Relaxed structures from a DFT study of these cases:
- Al on In's site with added H near the interface of amorphous Al2O3 on amorphous In3GaZn2O8
- Al on In's site near the interface of amorphous Al2O3 on amorphous In3GaZn2O8

They can include metastable forms and reference structures, such as a clean host or a free molecule. Learned potentials proposed many of the starting structures, and made any amorphous part.

A periodic cell (Al53Ga10HIn29O158Zn20, charge +3), relaxed in r2SCAN:
271
Lattice="11 0 0 0 11 0 0 0 26.1985" pbc="T T T"
O 0.3 10.065 0.236
O 7.516 9.481 0.303
In 8.219 3.545 0.387
O 5.418 7.129 0.401
In 2.522 3.751 0.646
Zn 3.582 0.347 0.77
Zn 6.903 0.262 0.793
O 9.166 5.223 0.989
Ga 5.686 5.293 1.002
O 5.998 3.268 1.138
In 3.419 7.459 1.131
In 9.392 9.126 1.087
O 1.289 7.741 1.173
O 3.82 5.226 1.426
In 0.055 6.037 1.425
Zn 0.036 2.436 1.633
O 9.17 2.256 1.682
O 3.266 9.678 1.74
O 3.3 2.054 1.914
Zn 1.331 9.73 1.965
O 1.016 3.995 2.285
O 5.834 0.147 2.432
O 9.461 7.504 2.412
O 0.867 0.805 2.551
O 8.868 10.538 2.581
O 6.487 5.73 2.698
Zn 8.425 5.768 2.702
In 5.341 2.164 2.762
O 3.96 7.281 3.177
Zn 4.117 5.202 3.41
Ga 10.338 0.117 3.508
Ga 2.337 1.552 3.459
Zn 8.883 2.777 3.494
O 0.586 6.53 3.64
In 4.285 9.487 3.564
O 0.261 9.465 3.661
O 7.175 2.015 3.901
O 9.437 4.553 3.998
Ga 10.22 7.762 4.111
In 7.276 10.731 4.095
O 4.7 3.537 4.21
O 6.155 8.964 4.206
O 3.499 0.36 4.297
In 0.648 4.456 4.333
Zn 2.327 7.137 4.301
In 6.393 6.931 4.548
O 10.066 1.558 4.575
O 2.665 5.306 4.844
O 1.782 2.586 4.886
O 8.54 7.166 4.998
O 2.968 8.722 5.246
Zn 1.204 9.513 5.398
In 6.335 2.905 5.586
O 6.842 5.023 5.647
O 8.853 10.215 5.553
O 6.347 0.527 5.92
O 10.856 8.13 5.917
Zn 4.311 0.507 6.029
In 8.951 5.062 6.026
In 3.192 3.85 6.132
O 0.087 4.853 6.34
O 5.24 7.009 6.327
In 9.17 1.107 6.416
Zn 1.222 1.553 6.493
O 4.568 2.364 6.623
O 8.144 3.003 6.742
In 8.881 8.45 6.775
O 1.301 10.64 6.92
Zn 0.39 6.593 7.059
In 3.891 8.289 7.129
Zn 5.887 5.487 7.291
O 10.664 1.895 7.521
O 9.341 6.499 7.643
O 2.164 2.827 7.709
O 4.368 10.33 7.656
O 1.788 7.777 7.903
In 6.468 10.822 7.899
O 4.221 4.689 8.048
O 7.224 8.847 7.975
O 8.364 0.61 8.334
Ga 0.966 9.492 8.283
In 4.027 2.526 8.684
In 7.781 2.795 8.817
O 6.862 4.867 8.945
O 10.221 9.223 8.93
O 5.965 1.667 8.968
In 0.431 3.045 9.002
Zn 8.695 5.657 9.231
O 4.426 8.049 9.242
O 9.502 3.901 9.652
Zn 2.246 7.498 9.81
In 6.591 8.132 9.787
O 1.89 9.659 9.912
In 4.039 10.119 9.899
O 3.31 1.081 10.02
In 4.848 5.203 9.986
In 9.339 0.068 10.06
O 10.874 1.403 10.387
O 1.855 3.727 10.369
O 8.515 7.222 10.491
Ga 10.17 8.115 10.506
O 6.156 10.075 10.507
Zn 1.526 0.498 10.634
O 4.676 3.27 10.745
O 0.509 6.902 10.665
O 8.007 1.693 10.834
Zn 6.01 1.712 10.969
O 3.186 6.245 10.961
O 5.985 6.557 11.149
Ga 3.035 2.773 11.55
O 9.827 9.624 11.594
In 9.327 2.989 11.653
In 1.41 5.261 11.786
Zn 7.743 6.273 12.057
O 3.955 9.466 12.067
In 4.403 7.37 12.238
O 2.21 1.28 12.331
O 0.003 3.627 12.495
O 8.065 4.506 12.574
Zn 5.813 10.256 12.59
O 5.481 1.125 12.718
O 2.889 4.087 12.869
O 6.215 8.327 13.158
Ga 10.368 9.991 13.342
O 10.234 0.908 13.372
O 7.598 7.783 13.464
Ga 0.989 1.524 13.635
In 2.6 9.548 13.631
O 0.629 8.613 13.69
O 0.688 5.753 13.777
O 3.289 7.473 13.904
Al 0.002 4.193 14.143
Ga 5.95 1.987 14.232
O 5.729 3.835 14.22
Al 7.589 4.133 14.241
O 7.789 2.33 14.414
Zn 3.851 4.346 14.421
O 1.438 10.98 14.592
Al 0.73 7.171 14.748
O 0.963 2.896 14.819
O 6.392 10.256 14.816
Al 6.837 8.576 14.944
O 9.343 9.939 14.873
O 9.466 4.392 14.966
O 7.324 5.621 15.319
In 9.16 1.061 15.35
O 10.131 7.218 15.648
Al 3.568 7.561 15.693
O 3.082 9.31 15.711
O 5.269 1.525 15.934
O 4.058 5.772 15.885
Al 9.025 5.83 15.883
O 5.599 7.663 15.897
O 1.872 6.841 16.063
Al 9.831 8.917 16.199
O 3.031 3.546 16.312
Al 5.799 5.74 16.302
Al 1.872 10.499 16.305
Al 6.138 0.016 16.381
O 8.046 8.447 16.506
Al 1.246 2.649 16.6
O 10.415 2.055 16.747
Al 2.344 5.214 16.728
O 7.817 0.358 16.859
O 2.088 1.143 16.885
O 0.297 9.653 16.902
Al 4.53 2.807 16.988
O 0.646 4.353 17.037
O 5.744 4.123 17.187
H 7.962 7.727 17.157
Al 9.778 3.563 17.448
O 5.35 9.839 17.413
O 8.878 5.146 17.488
Al 5.845 8.086 17.706
O 8.048 2.851 17.815
O 6.575 6.387 17.904
O 4.012 7.777 18.028
Al 7.26 4.406 18.105
O 2.486 10.248 18.164
Al 7.864 1.213 18.407
O 4.168 2.003 18.486
O 2.552 5.381 18.475
Al 3.98 9.523 18.457
Al 0.804 9.61 18.685
Al 2.486 1.15 18.766
O 1.398 2.618 18.766
Al 1.116 4.416 19.13
Al 2.813 6.985 19.126
O 6.401 0.598 19.164
O 10.17 3.511 19.212
O 1.387 8.006 19.193
O 6.689 8.487 19.228
O 10.152 9.089 19.276
O 9.291 0.886 19.393
O 0.015 5.773 19.443
O 0.762 0.245 19.526
Al 10.838 1.864 19.543
Al 7.183 6.806 19.714
O 7.504 4.741 19.835
Al 10.663 7.446 19.93
Al 5.019 1.513 20.02
Al 9.416 5.057 19.985
O 8.899 6.834 20
O 4.462 9.533 20.128
Al 6.269 9.947 20.329
Al 9.423 10.341 20.268
O 3.274 0.897 20.453
O 3.487 6.763 20.728
O 1.807 4.32 20.919
O 5.959 6.331 20.906
O 5.89 2.837 20.96
O 7.905 10.154 21.03
O 0.385 1.929 21.266
Al 6.139 4.593 21.323
O 5.551 0.386 21.43
Al 0.89 0.218 21.465
O 1.961 9.828 21.515
Al 3.707 10.414 21.538
O 0.113 7.437 21.642
O 9.814 4.666 21.654
Al 2.892 5.465 21.74
O 10.337 10.442 21.743
Al 4.912 7.492 21.806
O 6.13 8.791 21.988
Al 1.302 3.106 22.11
Al 6.496 1.686 22.301
O 4.324 4.548 22.28
Al 1.645 8.193 22.417
Al 0.067 5.789 22.573
O 3.54 8.457 22.626
O 8.144 2.313 22.697
Al 7.525 9.595 22.663
O 7.157 4.851 22.824
O 1.849 6.338 22.859
O 2.674 2.398 23.019
Al 8.795 4.111 23.002
O 3.921 10.95 23.32
O 0.936 0.419 23.433
O 0.6 4.079 23.353
Al 10.409 10.035 23.448
Al 4.08 3.324 23.52
O 8.938 8.922 23.489
O 7.03 0.109 23.578
O 5.072 6.738 23.582
O 5.53 2.324 23.692
O 9.749 5.901 23.789
Al 2.564 0.847 23.895
O 0.688 8.824 23.883
Al 6.474 5.828 24.151
Al 8.492 1.502 24.267
Al 4.077 8.071 24.252
Al 5.378 10.912 24.343
Al 9.182 7.399 24.436
O 9.783 0.334 24.612
O 9.309 3.37 24.621
O 7.47 7.147 24.83
O 5.34 9.2 24.849
Al 0.033 3.861 24.987
O 3.946 3.388 25.296
Al 0.469 0.611 25.408
O 2.755 8.029 25.366
O 6.41 4.65 25.473
O 2.286 0.584 25.572
Al 5.644 2.636 25.587
Al 0.952 8.408 25.639
O 7.407 1.824 25.65
O 10.203 7.767 25.818
Al 6.495 8.264 25.823
O 5.15 0.814 25.864
O 0.451 2.348 25.875
O 0.969 4.977 25.983

A periodic cell (Al53Ga10HIn29O158Zn20, charge +3), relaxed in r2SCAN:
271
Lattice="11 0 0 0 11 0 0 0 26.1985" pbc="T T T"
O 0.321 10.07 0.217
O 7.531 9.482 0.251
In 8.231 3.523 0.403
In 2.552 3.749 0.645
O 5.53 7.163 0.613
Zn 6.912 0.244 0.786
Zn 3.582 0.336 0.761
O 9.225 5.181 1.013
Ga 5.725 5.277 1.042
O 5.975 3.202 1.15
In 3.463 7.457 1.107
In 9.394 9.121 1.064
O 1.316 7.738 1.169
O 3.849 5.22 1.428
In 0.088 6.034 1.411
Zn 0.051 2.435 1.62
O 9.185 2.231 1.696
O 3.271 9.673 1.738
O 3.296 2.031 1.917
Zn 1.335 9.713 1.96
O 1.046 3.979 2.288
O 5.846 0.114 2.431
O 9.465 7.501 2.396
O 0.864 0.794 2.555
O 8.868 10.515 2.582
Zn 8.457 5.751 2.703
In 5.33 2.128 2.779
O 6.524 5.632 2.755
O 3.963 7.264 3.185
Zn 4.098 5.173 3.411
Ga 10.338 0.109 3.501
Ga 2.335 1.535 3.464
Zn 8.882 2.749 3.505
O 0.581 6.516 3.637
In 4.292 9.468 3.555
O 0.262 9.454 3.661
O 7.171 1.99 3.917
O 9.448 4.519 4.012
Ga 10.219 7.755 4.095
In 7.276 10.711 4.101
O 4.683 3.51 4.228
O 6.148 8.948 4.246
O 3.518 0.351 4.293
In 0.644 4.44 4.332
Zn 2.324 7.124 4.284
In 6.376 6.897 4.531
O 10.06 1.528 4.6
O 1.771 2.559 4.902
O 2.652 5.29 4.85
O 8.532 7.134 4.975
O 2.95 8.709 5.244
Zn 1.188 9.5 5.405
In 6.33 2.881 5.601
O 8.841 10.198 5.564
O 6.841 4.992 5.665
O 10.837 8.116 5.913
Zn 4.322 0.478 6.028
O 6.359 0.52 5.951
In 8.946 5.039 6.026
In 3.185 3.822 6.124
O 5.22 6.968 6.311
In 9.156 1.083 6.44
O 0.082 4.831 6.353
Zn 1.199 1.543 6.516
O 4.552 2.335 6.635
In 8.845 8.417 6.738
O 8.145 2.985 6.765
O 1.282 10.624 6.933
Zn 0.375 6.58 7.051
In 3.875 8.254 7.108
Zn 5.885 5.469 7.295
O 10.649 1.854 7.576
O 9.325 6.489 7.638
O 2.143 2.83 7.733
O 4.368 10.293 7.65
O 1.754 7.764 7.922
In 6.464 10.81 7.934
O 7.205 8.822 7.951
O 4.214 4.667 8.05
Ga 0.935 9.481 8.297
O 8.352 0.605 8.372
In 4.014 2.511 8.688
In 7.779 2.803 8.836
O 5.959 1.684 8.986
In 0.411 3.062 9.015
O 6.854 4.887 8.968
O 10.208 9.247 8.998
Zn 8.698 5.677 9.241
O 4.41 7.982 9.213
O 9.494 3.921 9.696
In 6.57 8.079 9.744
Zn 2.204 7.476 9.823
O 1.869 9.65 9.925
In 4.005 10.069 9.855
O 3.324 1.045 10.007
In 4.804 5.229 9.972
In 9.361 0.093 10.088
O 10.885 1.431 10.446
O 1.783 3.777 10.421
O 6.134 10.038 10.431
O 8.508 7.251 10.508
Zn 1.548 0.518 10.627
Ga 10.16 8.162 10.583
O 0.477 6.92 10.728
O 4.631 3.293 10.764
O 7.991 1.723 10.857
Zn 5.977 1.751 10.969
O 3.148 6.246 10.991
O 5.962 6.547 11.162
Ga 2.995 2.854 11.576
In 9.302 3.013 11.698
O 9.884 9.688 11.675
In 1.349 5.298 11.859
Zn 7.731 6.279 12.044
O 3.932 9.432 12.04
O 2.205 1.343 12.337
In 4.383 7.326 12.284
Zn 5.809 10.229 12.435
O 10.977 3.57 12.624
O 5.522 1.079 12.712
O 8.11 4.561 12.661
O 2.837 4.136 12.919
O 6.184 8.359 13.141
O 10.134 0.985 13.42
O 7.575 7.809 13.42
Ga 10.518 10.091 13.407
Ga 0.909 1.645 13.551
In 2.572 9.479 13.605
O 0.592 8.569 13.718
O 0.584 5.769 13.832
O 3.328 7.47 13.98
Ga 5.962 1.993 14.199
O 5.708 3.829 14.182
Al 7.547 4.19 14.304
Al 10.931 4.219 14.266
O 7.781 2.39 14.436
Zn 3.865 4.412 14.425
O 1.248 10.935 14.454
H 8.305 10.101 14.748
Al 0.641 7.179 14.828
O 6.689 10.241 14.817
O 0.877 2.871 14.883
Al 6.785 8.478 14.928
O 9.307 9.989 14.918
O 9.411 4.43 15.143
In 9.231 1.289 15.408
O 7.244 5.652 15.381
O 10.064 7.272 15.728
O 3.052 9.377 15.66
Al 3.548 7.599 15.84
O 5.329 1.498 15.909
O 4.011 5.758 15.911
O 5.56 7.663 15.912
Al 8.906 5.942 16.01
O 1.824 6.845 16.082
Al 1.794 10.496 16.225
O 3.019 3.514 16.3
Al 6.254 0.024 16.365
Al 5.723 5.808 16.414
Al 9.664 8.913 16.371
O 7.915 8.419 16.473
Al 1.266 2.65 16.649
Al 2.319 5.197 16.695
O 2.067 1.103 16.815
O 7.923 0.401 16.866
O 10.436 2.075 16.878
Al 4.548 2.804 16.948
O 0.233 9.689 16.862
O 0.614 4.372 16.982
O 5.728 4.136 17.21
Al 9.812 3.665 17.441
O 5.482 9.805 17.381
O 8.868 5.215 17.6
Al 6.463 8.225 17.552
O 8.063 2.908 17.817
O 3.787 7.75 17.818
O 6.551 6.402 17.965
Al 7.24 4.447 18.143
O 2.552 10.224 18.151
Al 4.053 9.4 18.344
Al 7.915 1.271 18.416
O 4.19 1.971 18.424
O 2.505 5.335 18.437
Al 0.795 9.635 18.634
Al 2.518 1.093 18.701
O 1.439 2.61 18.693
Al 2.67 6.983 18.972
O 6.444 0.613 19.135
O 1.282 8.025 19.137
O 10.227 3.539 19.21
Al 1.104 4.408 19.158
O 10.091 9.125 19.202
O 6.817 8.542 19.253
O 9.316 0.924 19.415
O 0.792 0.242 19.483
Al 10.879 1.869 19.498
O 0.02 5.794 19.456
Al 7.183 6.807 19.738
O 7.476 4.776 19.878
Al 10.632 7.476 19.921
Al 5.044 1.551 19.971
Al 9.416 5.08 19.984
O 8.896 6.847 20.047
O 4.498 9.368 20.115
Al 6.342 9.996 20.311
Al 9.437 10.367 20.265
O 3.312 0.883 20.383
O 3.39 6.803 20.557
O 1.826 4.32 20.897
O 5.881 6.403 20.878
O 5.886 2.848 20.952
O 7.936 10.233 21.072
O 0.457 1.927 21.217
Al 6.078 4.647 21.35
Al 4.787 7.778 21.324
O 5.531 0.381 21.365
Al 0.941 0.214 21.453
O 2.043 9.832 21.509
Al 3.758 10.489 21.485
O 9.813 4.663 21.645
O 0.114 7.468 21.627
Al 2.911 5.519 21.664
O 10.403 10.409 21.706
O 6.135 8.811 21.945
Al 1.341 3.108 22.101
O 4.325 4.585 22.208
Al 6.48 1.687 22.312
Al 1.662 8.186 22.397
Al 0.071 5.787 22.549
O 3.585 8.309 22.586
O 8.14 2.306 22.688
Al 7.516 9.592 22.669
O 7.145 4.87 22.83
O 1.846 6.329 22.806
O 2.733 2.427 23.003
Al 8.781 4.11 22.983
O 0.611 4.067 23.335
O 3.945 10.929 23.285
O 0.983 0.445 23.394
Al 10.418 10.02 23.418
Al 4.105 3.412 23.524
O 8.945 8.918 23.469
O 6.974 0.098 23.552
O 5.55 2.401 23.682
O 9.773 5.899 23.781
Al 2.612 0.87 23.873
O 0.715 8.837 23.863
O 4.958 6.45 24.043
Al 6.505 5.777 24.236
Al 4.094 7.915 24.219
Al 8.531 1.536 24.267
Al 9.198 7.396 24.427
Al 5.367 10.808 24.351
O 9.809 0.336 24.561
O 9.315 3.361 24.602
O 7.502 7.131 24.843
O 5.338 9.104 24.817
Al 0.044 3.856 24.971
O 3.975 3.394 25.304
Al 0.495 0.608 25.374
O 2.77 8.04 25.352
O 2.311 0.599 25.545
O 7.427 1.793 25.648
Al 5.656 2.595 25.587
O 6.551 4.614 25.571
Al 0.981 8.414 25.626
O 5.152 0.771 25.832
O 10.23 7.771 25.8
Al 6.502 8.223 25.833
O 0.443 2.337 25.861
O 0.994 4.958 25.974

A periodic cell (Al53Ga10HIn29O158Zn20, charge +3), relaxed in r2SCAN:
271
Lattice="11 0 0 0 11 0 0 0 26.1985" pbc="T T T"
O 0.318 10.066 0.223
O 7.526 9.482 0.262
In 8.226 3.526 0.411
O 5.526 7.161 0.614
In 2.551 3.757 0.653
Zn 6.908 0.246 0.792
Zn 3.581 0.342 0.775
O 9.221 5.187 1.016
Ga 5.724 5.28 1.048
In 3.461 7.461 1.111
In 9.391 9.119 1.073
O 5.974 3.212 1.158
O 1.315 7.737 1.175
O 3.848 5.225 1.434
In 0.087 6.035 1.427
Zn 0.052 2.444 1.626
O 9.188 2.236 1.699
O 3.275 9.675 1.744
O 3.302 2.043 1.922
Zn 1.339 9.711 1.961
O 1.044 3.989 2.295
O 5.845 0.124 2.437
O 9.467 7.505 2.411
O 0.871 0.799 2.545
O 8.872 10.521 2.58
Zn 8.455 5.759 2.706
In 5.333 2.137 2.788
O 6.522 5.642 2.764
O 3.963 7.272 3.186
Zn 4.116 5.194 3.416
Ga 10.345 0.116 3.49
Ga 2.336 1.54 3.46
Zn 8.889 2.767 3.505
O 0.587 6.525 3.649
In 4.301 9.473 3.56
O 0.267 9.463 3.663
O 7.182 2.003 3.912
O 9.457 4.535 4.015
Ga 10.225 7.764 4.11
In 7.284 10.717 4.098
O 4.695 3.527 4.233
O 6.163 8.949 4.226
O 3.51 0.354 4.296
In 0.657 4.449 4.342
Zn 2.331 7.135 4.293
O 10.076 1.542 4.581
In 6.399 6.911 4.55
O 1.787 2.572 4.895
O 2.664 5.303 4.854
O 8.548 7.153 5
O 2.975 8.714 5.253
Zn 1.211 9.508 5.396
In 6.347 2.895 5.597
O 8.845 10.207 5.569
O 6.852 5.008 5.676
O 6.341 0.519 5.917
O 10.861 8.129 5.922
Zn 4.309 0.495 6.033
In 8.961 5.057 6.029
In 3.212 3.833 6.116
O 5.265 7.01 6.344
In 9.188 1.099 6.422
O 0.096 4.838 6.363
Zn 1.239 1.539 6.503
O 4.578 2.351 6.639
O 8.164 2.992 6.753
In 8.876 8.441 6.772
O 1.337 10.627 6.924
Zn 0.401 6.59 7.055
In 3.895 8.277 7.13
Zn 5.902 5.487 7.311
O 10.688 1.837 7.559
O 9.352 6.501 7.641
O 2.172 2.836 7.711
O 4.377 10.319 7.667
O 1.792 7.771 7.922
In 6.473 10.824 7.892
O 7.24 8.856 8.002
O 4.226 4.694 8.052
O 8.363 0.61 8.333
Ga 0.976 9.488 8.287
In 4.033 2.534 8.692
In 7.788 2.796 8.825
O 10.232 9.226 8.942
O 5.97 1.671 8.973
In 0.445 3.071 8.983
O 6.87 4.874 8.974
Zn 8.715 5.649 9.213
O 4.427 8.032 9.246
O 9.52 3.896 9.653
Zn 2.236 7.505 9.835
In 6.577 8.137 9.8
O 1.889 9.667 9.927
In 4.036 10.113 9.899
In 9.353 0.055 10.043
O 3.318 1.08 10.02
In 4.81 5.24 9.983
O 10.868 1.422 10.408
O 1.844 3.743 10.392
O 8.512 7.228 10.482
Ga 10.172 8.123 10.522
O 6.142 10.07 10.54
Zn 1.536 0.524 10.633
O 4.669 3.3 10.743
O 0.497 6.897 10.681
O 8.01 1.676 10.831
Zn 6.014 1.744 10.962
O 3.172 6.272 11.008
O 5.965 6.561 11.172
Ga 3.044 2.804 11.569
In 9.405 2.897 11.635
O 9.831 9.632 11.603
In 1.393 5.273 11.822
Zn 7.747 6.155 11.919
O 3.964 9.457 12.091
O 2.216 1.309 12.337
In 4.401 7.358 12.314
O 0 3.654 12.53
O 8.091 4.449 12.552
Zn 5.775 10.3 12.578
O 5.426 1.178 12.695
O 2.898 4.112 12.899
O 6.253 8.308 13.188
O 10.214 0.949 13.328
Ga 10.415 10.02 13.344
Ga 0.976 1.546 13.619
O 7.52 7.574 13.573
In 2.597 9.528 13.647
O 0.631 8.597 13.659
O 0.65 5.762 13.821
O 3.312 7.488 13.993
Ga 5.922 2 14.215
O 5.777 3.862 14.205
Al 7.629 4.062 14.205
Al 10.959 4.207 14.184
O 7.777 2.29 14.409
Zn 3.905 4.438 14.409
H 7.176 6.406 14.567
O 1.351 10.958 14.555
O 0.894 2.878 14.837
Al 0.69 7.201 14.768
O 9.331 9.958 14.83
O 6.312 10.357 14.751
Al 6.829 8.7 14.938
O 9.382 4.449 14.965
In 9.167 1.05 15.333
O 7.28 5.712 15.295
O 10.084 7.273 15.665
O 3.064 9.368 15.713
Al 3.543 7.61 15.846
O 5.242 1.587 15.929
O 4.012 5.781 15.906
O 5.624 7.691 15.895
Al 9.046 5.888 15.963
O 1.81 6.852 16.081
Al 9.686 8.956 16.235
O 2.98 3.547 16.299
Al 1.811 10.495 16.289
Al 6.103 0.077 16.357
Al 5.681 5.882 16.483
O 7.925 8.538 16.455
Al 1.207 2.639 16.615
Al 2.259 5.2 16.682
O 7.787 0.39 16.838
O 10.365 2.039 16.766
O 2.052 1.123 16.868
O 0.229 9.683 16.894
Al 4.498 2.87 16.979
O 0.547 4.348 16.966
O 5.723 4.194 17.204
O 5.446 9.817 17.405
Al 9.748 3.553 17.472
O 8.824 5.127 17.494
Al 6.508 8.287 17.544
O 3.789 7.722 17.828
O 8.007 2.862 17.858
O 6.593 6.445 17.956
Al 7.228 4.418 18.155
O 2.536 10.22 18.178
Al 7.867 1.211 18.404
O 2.464 5.322 18.426
Al 4.031 9.377 18.362
O 4.166 2.036 18.464
Al 2.492 1.111 18.725
O 1.381 2.607 18.719
Al 0.769 9.62 18.662
Al 2.659 6.963 18.976
O 1.274 8.002 19.144
O 6.401 0.597 19.165
O 10.167 3.505 19.228
Al 1.076 4.393 19.165
O 6.825 8.564 19.262
O 10.098 9.109 19.274
O 9.293 0.886 19.391
O 10.982 5.767 19.45
O 0.776 0.235 19.517
Al 10.848 1.849 19.543
Al 7.177 6.824 19.736
O 7.472 4.773 19.874
Al 10.623 7.457 19.933
Al 5.022 1.555 19.994
Al 9.395 5.059 20.023
O 8.886 6.829 20.055
O 4.483 9.353 20.133
Al 6.323 10.002 20.33
Al 9.419 10.354 20.293
O 3.298 0.877 20.395
O 3.381 6.786 20.56
O 1.805 4.318 20.908
O 5.873 6.4 20.867
O 5.881 2.848 20.966
O 7.915 10.248 21.098
O 0.43 1.921 21.252
Al 4.776 7.772 21.328
O 5.507 0.38 21.394
Al 6.066 4.647 21.359
Al 0.922 0.205 21.48
O 2.023 9.825 21.526
Al 3.74 10.479 21.502
O 0.109 7.44 21.638
O 9.808 4.646 21.672
Al 2.898 5.513 21.675
O 10.378 10.42 21.739
O 6.127 8.801 21.956
Al 1.33 3.105 22.117
O 4.315 4.581 22.213
Al 6.47 1.683 22.325
Al 1.651 8.177 22.41
Al 0.07 5.777 22.574
O 3.575 8.307 22.589
O 8.13 2.302 22.703
Al 7.501 9.588 22.687
O 7.138 4.872 22.833
O 1.846 6.324 22.827
O 2.726 2.422 23.011
Al 8.767 4.1 23.004
O 3.927 10.919 23.304
O 0.976 0.439 23.419
O 0.612 4.068 23.354
Al 10.402 10.015 23.444
Al 4.097 3.409 23.532
O 8.932 8.913 23.485
O 6.966 0.097 23.571
O 5.542 2.4 23.692
O 9.767 5.893 23.8
Al 2.604 0.87 23.892
O 0.7 8.826 23.871
O 4.952 6.452 24.037
Al 6.496 5.778 24.241
Al 4.088 7.916 24.221
Al 8.519 1.527 24.281
Al 9.191 7.39 24.442
Al 5.355 10.809 24.364
O 9.797 0.332 24.584
O 9.308 3.358 24.616
O 5.334 9.103 24.823
O 7.494 7.128 24.853
Al 0.035 3.86 24.987
O 3.969 3.399 25.311
Al 0.489 0.61 25.389
O 2.765 8.043 25.355
O 2.305 0.608 25.565
Al 5.651 2.6 25.596
O 6.544 4.611 25.572
Al 0.976 8.41 25.635
O 7.419 1.794 25.661
O 5.146 0.775 25.842
O 10.224 7.769 25.812
Al 6.498 8.225 25.841
O 0.437 2.34 25.869
O 0.989 4.963 25.984
